Relaxed structures: P42/nmc HfO2(100) on Imma Zn2SnO4(010) [spinel (110)]

3 cells of HfO2(100) on 1 of Zn2SnO4(010), with [011] along [100]; the film is strained by −1.2% and −4.8% in the plane and +2.1% along its normal. The learned potential PET-MAD placed the film on the substrate, for up to three pairs of terminations. DFT then relaxed up to 6 Å on each side of the interface, with the rest of the substrate held and the rest of the film rigid, and the same atoms of each slab alone.

The interface (33 Hf, 130 O, 16 Sn and 32 Zn atoms), relaxed in r2SCAN+rVV10:
211
Lattice="5.9844 0 0 0 8.6596 0 0 0 57.6" pbc="T T F"
O 1.538 4.571 7.034
O 4.448 4.571 7.032
O 1.453 8.418 7.032
O 4.529 8.416 7.034
Zn 1.496 6.496 7.271
Zn 4.489 6.494 7.269
Zn 2.992 0.754 7.463
Zn 0.001 3.574 7.464
Sn 0 0.033 8.424
Sn 2.994 4.294 8.424
O 5.983 2.065 8.61
O 2.991 2.263 8.61
O 2.993 6.356 8.582
O 0.001 6.633 8.583
O 1.391 0.06 10.071
O 4.593 0.06 10.07
Zn 1.496 2.165 10.124
Zn 4.488 2.165 10.124
O 1.601 4.268 10.07
O 4.385 4.269 10.071
Zn 0 5.482 10.158
Zn 2.993 7.506 10.157
O 5.983 2.042 11.55
Sn 0 0 11.63
O 2.991 2.287 11.551
Sn 2.992 4.33 11.63
O 2.992 6.368 11.735
O 0 6.622 11.735
Zn 2.992 1.222 13.189
Zn 0 3.108 13.189
O 1.593 4.335 13.189
O 4.391 4.335 13.189
Zn 1.496 6.495 13.189
Zn 4.488 6.495 13.189
O 1.399 8.654 13.189
O 4.585 8.654 13.189
O 2.992 6.368 14.642
O 0 6.622 14.642
Sn 0 0 14.748
Sn 2.992 4.33 14.748
O 0 2.038 14.853
O 2.992 2.292 14.853
O 1.399 0.006 16.307
O 4.585 0.006 16.307
Zn 1.496 2.165 16.307
Zn 4.488 2.165 16.307
O 1.593 4.324 16.307
O 4.391 4.324 16.307
Zn 0 5.552 16.307
Zn 2.992 7.438 16.307
O 0 2.038 17.76
O 2.992 2.292 17.76
Sn 0 0 17.866
Sn 2.992 4.33 17.866
O 2.992 6.368 17.971
O 0 6.622 17.971
Zn 2.992 1.222 19.425
Zn 0 3.108 19.425
O 1.593 4.335 19.425
O 4.391 4.335 19.425
Zn 1.496 6.495 19.425
Zn 4.488 6.495 19.425
O 1.399 8.654 19.425
O 4.585 8.654 19.425
O 2.992 6.368 20.878
O 0 6.622 20.878
Sn 0 0 20.984
Sn 2.992 4.33 20.984
O 0 2.038 21.089
O 2.992 2.292 21.089
O 1.399 0.006 22.543
O 4.585 0.006 22.543
Zn 1.496 2.165 22.543
Zn 4.488 2.165 22.543
O 1.593 4.324 22.543
O 4.391 4.324 22.543
Zn 0 5.552 22.543
Zn 2.992 7.438 22.543
O 0 2.038 23.996
O 2.992 2.292 23.996
Sn 0 0 24.102
Sn 2.992 4.33 24.102
O 2.992 6.368 24.207
O 0 6.622 24.207
O 1.433 0.015 25.625
Zn 5.974 3.112 25.646
Zn 1.505 6.499 25.632
O 4.6 0.008 25.67
Zn 3.012 1.253 25.69
O 1.595 4.314 25.672
O 4.369 4.315 25.663
Zn 4.509 6.482 25.671
O 2.983 6.323 27.053
O 0.044 6.673 27.083
Sn 0.065 0.085 27.189
Sn 2.967 4.277 27.23
O 0.042 2.099 27.302
O 2.999 2.255 27.451
Zn 3.035 7.602 28.496
O 1.427 0.055 28.712
Zn 4.599 2.233 28.697
O 4.474 4.39 28.673
Zn 0.112 5.537 28.665
O 4.685 8.63 28.745
O 1.71 4.341 28.923
Zn 1.684 2.084 29.287
O 5.806 1.849 30.229
O 3.304 6.714 30.206
Sn 3.246 4.697 30.308
Sn 0.043 8.409 30.335
O 0.273 6.392 30.449
O 3.186 2.65 30.539
O 1.722 0.392 31.287
O 4.774 4.361 31.57
O 4.666 0.018 31.961
Hf 4.788 2.337 31.973
Hf 2.76 7.603 31.961
O 2.519 5.376 32.158
Hf 0.429 5.252 32.325
O 0.667 3.086 32.389
O 0.907 7.168 32.823
O 3.319 3.078 33.718
O 5.186 5.845 33.87
O 5.242 1.596 33.955
O 3.35 7.431 33.981
Hf 5.526 8.09 34.002
Hf 1.4 2.386 34.123
O 1.298 4.611 34.248
Hf 3.318 5.135 34.161
O 1.365 0.403 34.282
Hf 4.458 2.241 35.846
O 4.464 4.348 35.827
O 0.501 7.234 35.793
Hf 2.454 8.124 35.796
O 4.564 0.052 35.871
O 0.526 2.927 35.902
Hf 0.381 5.213 35.941
O 2.583 5.907 35.924
O 2.585 1.587 35.959
O 1.27 0.273 37.717
O 5.231 1.721 37.713
Hf 1.396 2.322 37.713
O 3.265 3.159 37.717
O 1.242 4.608 37.713
Hf 3.391 5.209 37.713
O 5.259 6.046 37.717
O 3.237 7.494 37.713
Hf 5.385 8.095 37.713
O 4.568 0.048 39.533
O 2.544 1.493 39.536
Hf 4.413 2.329 39.532
O 0.579 2.934 39.533
O 4.539 4.38 39.536
Hf 0.424 5.215 39.532
O 2.574 5.821 39.533
O 0.549 7.266 39.536
Hf 2.418 8.102 39.532
O 1.27 0.273 41.355
O 5.231 1.721 41.352
Hf 1.396 2.322 41.351
O 3.265 3.159 41.355
O 1.242 4.608 41.352
Hf 3.391 5.209 41.351
O 5.259 6.046 41.355
O 3.237 7.494 41.352
Hf 5.385 8.095 41.351
O 4.568 0.048 43.171
O 2.544 1.493 43.174
Hf 4.413 2.329 43.171
O 0.579 2.934 43.171
O 4.539 4.38 43.174
Hf 0.424 5.215 43.171
O 2.574 5.821 43.171
O 0.549 7.266 43.174
Hf 2.418 8.102 43.171
O 1.27 0.273 44.993
O 5.231 1.721 44.99
Hf 1.396 2.322 44.99
O 3.265 3.159 44.993
O 1.242 4.608 44.99
Hf 3.391 5.209 44.99
O 5.259 6.046 44.993
O 3.237 7.494 44.99
Hf 5.385 8.095 44.99
O 2.561 1.493 46.744
Hf 4.388 2.364 46.723
O 4.556 4.38 46.744
Hf 0.399 5.251 46.723
O 0.567 7.266 46.744
Hf 2.394 8.137 46.723
O 4.578 0.039 46.85
O 0.589 2.926 46.85
O 2.584 5.812 46.85
O 5.104 1.807 48.644
O 1.114 4.693 48.644
O 3.109 7.58 48.644
O 1.129 0.381 48.669
O 3.124 3.267 48.669
O 5.119 6.154 48.669
Hf 1.176 2.496 48.875
Hf 3.17 5.383 48.875
Hf 5.165 8.269 48.875
Hf 4.146 2.519 50.258
Hf 0.157 5.405 50.258
Hf 2.152 8.292 50.258
O 4.175 0.34 50.503
O 0.186 3.227 50.503
O 2.181 6.114 50.503
O 2.221 1.728 50.574
O 4.216 4.615 50.574
O 0.226 7.502 50.574

The strained slab of P42/nmc HfO2(100) alone (33 Hf and 66 O atoms), relaxed in r2SCAN+rVV10:
99
Lattice="5.9844 0 0 0 8.6596 0 0 0 32" pbc="T T F"
O 2.225 1.728 6.794
O 4.22 4.615 6.794
O 0.23 7.501 6.795
O 4.181 0.337 6.852
O 0.191 3.224 6.852
O 2.186 6.11 6.852
Hf 4.154 2.515 7.099
Hf 0.164 5.402 7.098
Hf 2.159 8.288 7.098
Hf 1.186 2.49 8.48
Hf 3.181 5.376 8.48
Hf 5.176 8.263 8.481
O 1.142 0.373 8.694
O 5.115 1.799 8.705
O 3.136 3.26 8.694
O 1.125 4.685 8.705
O 5.131 6.146 8.695
O 3.12 7.572 8.705
O 4.583 0.037 10.504
O 0.594 2.924 10.504
O 2.588 5.81 10.504
O 2.567 1.491 10.606
Hf 4.396 2.361 10.621
O 4.562 4.378 10.606
Hf 0.406 5.247 10.621
O 0.572 7.264 10.606
Hf 2.401 8.134 10.621
O 1.278 0.27 12.365
O 5.239 1.718 12.361
Hf 1.403 2.319 12.361
O 3.272 3.156 12.365
O 1.25 4.604 12.361
Hf 3.398 5.205 12.361
O 5.267 6.043 12.365
O 3.244 7.491 12.361
Hf 5.393 8.092 12.361
O 4.576 0.044 14.181
O 2.552 1.49 14.184
Hf 4.421 2.325 14.18
O 0.586 2.931 14.181
O 4.547 4.377 14.184
Hf 0.431 5.212 14.18
O 2.581 5.817 14.181
O 0.557 7.263 14.184
Hf 2.426 8.099 14.18
O 1.278 0.27 16.003
O 5.239 1.718 16
Hf 1.403 2.319 15.999
O 3.272 3.156 16.003
O 1.25 4.604 16
Hf 3.398 5.205 15.999
O 5.267 6.043 16.003
O 3.244 7.491 16
Hf 5.393 8.092 15.999
O 4.576 0.044 17.82
O 2.552 1.49 17.823
Hf 4.421 2.325 17.819
O 0.586 2.931 17.82
O 4.547 4.377 17.823
Hf 0.431 5.212 17.819
O 2.581 5.817 17.82
O 0.557 7.263 17.823
Hf 2.426 8.099 17.819
O 1.278 0.27 19.642
O 5.239 1.718 19.638
Hf 1.403 2.319 19.638
O 3.272 3.156 19.642
O 1.25 4.604 19.638
Hf 3.398 5.205 19.638
O 5.267 6.043 19.642
O 3.244 7.491 19.638
Hf 5.393 8.092 19.638
O 2.569 1.49 21.393
Hf 4.396 2.361 21.372
O 4.564 4.377 21.393
Hf 0.407 5.247 21.372
O 0.574 7.263 21.393
Hf 2.401 8.134 21.372
O 4.586 0.036 21.498
O 0.597 2.923 21.498
O 2.591 5.809 21.498
O 1.137 0.377 23.317
O 5.112 1.804 23.293
O 3.132 3.264 23.317
O 1.122 4.69 23.293
O 5.126 6.15 23.317
O 3.117 7.577 23.293
Hf 1.183 2.493 23.523
Hf 3.178 5.379 23.523
Hf 5.173 8.266 23.523
Hf 4.154 2.516 24.906
Hf 0.165 5.402 24.906
Hf 2.159 8.289 24.906
O 4.183 0.337 25.151
O 2.228 1.725 25.222
O 0.194 3.224 25.151
O 4.223 4.612 25.222
O 2.188 6.11 25.151
O 0.234 7.498 25.222

The interface (33 Hf, 130 O, 16 Sn and 32 Zn atoms), relaxed in r2SCAN+rVV10:
211
Lattice="5.9844 0 0 0 8.6596 0 0 0 57.6" pbc="T T F"
O 0.005 2.157 6.883
O 2.995 2.173 6.878
O 2.994 6.004 6.973
O 0.005 6.984 6.976
Sn 0.003 0.271 7.12
Sn 2.993 4.059 7.119
Zn 1.502 6.497 8.359
Zn 4.493 6.492 8.357
O 1.439 0.024 8.596
O 4.549 0.022 8.593
Zn 2.995 1.258 8.611
Zn 0.001 3.07 8.615
O 1.557 4.306 8.594
O 4.429 4.306 8.595
O 2.991 6.412 9.911
O 5.983 6.577 9.911
Sn 2.993 4.396 10.135
Sn 0 8.593 10.134
O 0 1.984 10.25
O 2.993 2.345 10.247
Zn 0.001 5.582 11.634
Zn 2.993 7.408 11.635
Zn 1.499 2.163 11.665
Zn 4.491 2.166 11.666
O 1.59 4.351 11.675
O 4.395 4.352 11.675
O 1.402 8.638 11.675
O 4.583 8.639 11.675
O 0 2.038 13.118
O 2.992 2.292 13.118
Sn 0 0 13.223
Sn 2.992 4.33 13.223
O 2.992 6.368 13.329
O 0 6.622 13.329
Zn 2.992 1.222 14.782
Zn 0 3.108 14.782
O 1.593 4.335 14.782
O 4.391 4.335 14.782
Zn 1.496 6.495 14.782
Zn 4.488 6.495 14.782
O 1.399 8.654 14.782
O 4.585 8.654 14.782
O 2.992 6.368 16.235
O 0 6.622 16.235
Sn 0 0 16.341
Sn 2.992 4.33 16.341
O 0 2.038 16.447
O 2.992 2.292 16.447
O 1.399 0.006 17.9
O 4.585 0.006 17.9
Zn 1.496 2.165 17.9
Zn 4.488 2.165 17.9
O 1.593 4.324 17.9
O 4.391 4.324 17.9
Zn 0 5.552 17.9
Zn 2.992 7.438 17.9
O 0 2.038 19.354
O 2.992 2.292 19.354
Sn 0 0 19.459
Sn 2.992 4.33 19.459
O 2.992 6.368 19.565
O 0 6.622 19.565
Zn 2.992 1.222 21.018
Zn 0 3.108 21.018
O 1.593 4.335 21.018
O 4.391 4.335 21.018
Zn 1.496 6.495 21.018
Zn 4.488 6.495 21.018
O 1.399 8.654 21.018
O 4.585 8.654 21.018
O 2.992 6.368 22.472
O 0 6.622 22.472
Sn 0 0 22.577
Sn 2.992 4.33 22.577
O 0 2.038 22.683
O 2.992 2.292 22.683
O 1.399 0.006 24.136
O 4.585 0.006 24.136
Zn 1.496 2.165 24.136
Zn 4.488 2.165 24.136
O 1.593 4.324 24.136
O 4.391 4.324 24.136
Zn 0 5.552 24.136
Zn 2.992 7.438 24.136
O 5.981 2.037 25.57
O 2.995 2.287 25.599
Sn 0.002 0.001 25.691
Sn 2.988 4.324 25.692
O 2.989 6.363 25.791
O 0.008 6.626 25.787
Zn 0.006 3.152 27.192
O 1.621 4.329 27.233
Zn 1.509 6.508 27.246
Zn 4.469 6.484 27.211
O 4.55 8.623 27.226
O 1.371 0.014 27.26
Zn 2.993 1.212 27.253
O 4.382 4.341 27.26
O 5.949 6.608 28.635
O 2.98 6.4 28.725
O 5.857 2.01 28.802
Sn 3.026 4.35 28.846
Sn 5.903 8.625 28.806
O 3.103 2.247 28.996
Zn 1.404 2.147 29.978
O 1.511 4.125 30.093
Zn 0.182 5.45 30.159
Zn 3.025 7.632 30.294
O 1.325 8.584 30.273
O 4.417 4.484 30.367
O 4.687 0.04 30.484
Zn 4.589 2.216 30.477
O 0.282 2.003 31.726
O 5.886 6.218 32.063
Hf 0.129 8.342 32.114
Hf 3.881 5.118 32.245
O 3.221 6.973 32.172
O 3.885 2.808 32.316
O 1.981 4.525 32.573
O 1.919 0.428 32.693
Hf 1.94 2.474 32.791
O 4.778 0.362 33.525
O 4.798 4.619 33.998
Hf 0.825 5.431 33.951
O 0.732 7.495 34.111
Hf 2.947 8.035 34.107
Hf 4.899 2.354 34.189
O 0.826 3.172 34.348
O 2.933 1.751 34.474
O 2.716 6.029 34.526
O 0.045 1.365 35.883
O 4.202 7.357 35.899
O 4.338 3.065 36.02
Hf 3.977 5.207 36.021
O 0.182 5.745 35.99
O 2.144 8.627 36.042
Hf 1.912 2.303 36.127
Hf 0.099 7.991 36.067
O 2.211 4.263 36.277
O 4.859 0.236 37.87
O 2.836 1.684 37.867
Hf 4.985 2.285 37.866
O 0.869 3.123 37.87
O 4.831 4.571 37.867
Hf 0.995 5.172 37.866
O 2.864 6.009 37.87
O 0.842 7.457 37.867
Hf 2.99 8.059 37.866
O 2.173 0.011 39.686
O 0.149 1.457 39.689
Hf 2.018 2.292 39.686
O 4.168 2.897 39.686
O 2.144 4.343 39.689
Hf 4.013 5.179 39.686
O 0.178 5.784 39.686
O 4.139 7.23 39.689
Hf 0.023 8.065 39.686
O 4.859 0.236 41.508
O 2.836 1.684 41.505
Hf 4.985 2.285 41.505
O 0.869 3.123 41.508
O 4.831 4.571 41.505
Hf 0.995 5.172 41.505
O 2.864 6.009 41.508
O 0.842 7.457 41.505
Hf 2.99 8.059 41.505
O 2.173 0.011 43.325
O 0.149 1.457 43.328
Hf 2.018 2.292 43.324
O 4.168 2.897 43.325
O 2.144 4.343 43.328
Hf 4.013 5.179 43.324
O 0.178 5.784 43.325
O 4.139 7.23 43.328
Hf 0.023 8.065 43.324
O 4.859 0.236 45.147
O 2.836 1.684 45.144
Hf 4.985 2.285 45.143
O 0.869 3.123 45.147
O 4.831 4.571 45.144
Hf 0.995 5.172 45.143
O 2.864 6.009 45.147
O 0.842 7.457 45.144
Hf 2.99 8.059 45.143
O 0.166 1.457 46.898
Hf 1.993 2.327 46.877
O 2.161 4.343 46.898
Hf 3.988 5.214 46.877
O 4.156 7.23 46.898
Hf 5.983 8.1 46.877
O 2.183 0.003 47.004
O 4.178 2.889 47.004
O 0.189 5.776 47.004
O 4.718 0.344 48.823
O 2.709 1.77 48.798
O 0.729 3.23 48.823
O 4.704 4.657 48.798
O 2.724 6.117 48.823
O 0.714 7.543 48.798
Hf 4.765 2.459 49.029
Hf 0.775 5.346 49.029
Hf 2.77 8.232 49.029
Hf 1.751 2.482 50.411
Hf 3.746 5.369 50.411
Hf 5.741 8.255 50.411
O 1.78 0.304 50.657
O 5.81 1.692 50.727
O 3.775 3.19 50.657
O 1.821 4.578 50.727
O 5.77 6.077 50.657
O 3.815 7.465 50.727
